Relaxed structures from a DFT study of the gas-phase insertion WBr5 + SiH2 → W(SiH2Br)Br4

They can include metastable forms and fragments. Learned potentials proposed many of the starting structures.

A free molecule (5 Br, 2 H, 1 Si and 1 W atoms, doublet), relaxed in ωB97X-D3(BJ):
9
pbc="F F F"
W 0.1 -0.428 0.913
Br -1.911 -1.539 0.1
Br 1.095 -2.556 1.353
Br 2.315 0.547 0.618
Br -0.619 0.513 2.993
Si -0.046 0.445 -1.42
H 1.097 1.057 -2.124
H -1.064 -0.01 -2.387
Br -0.967 1.972 -0.045

The reactants' complex (5 Br, 2 H, 1 Si and 1 W atoms, doublet), relaxed in ωB97X-D3(BJ):
9
pbc="F F F"
W 0.434 0.743 -0.113
Br -1.025 -0.653 -1.741
Br 2.098 -1.023 -0.146
Br 1.181 2.03 -1.957
Br -1.6 1.975 0.439
Br 1.422 1.58 1.896
Si -1.575 -1.584 0.4
H -0.474 -0.467 0.965
H -0.461 -2.601 0.257
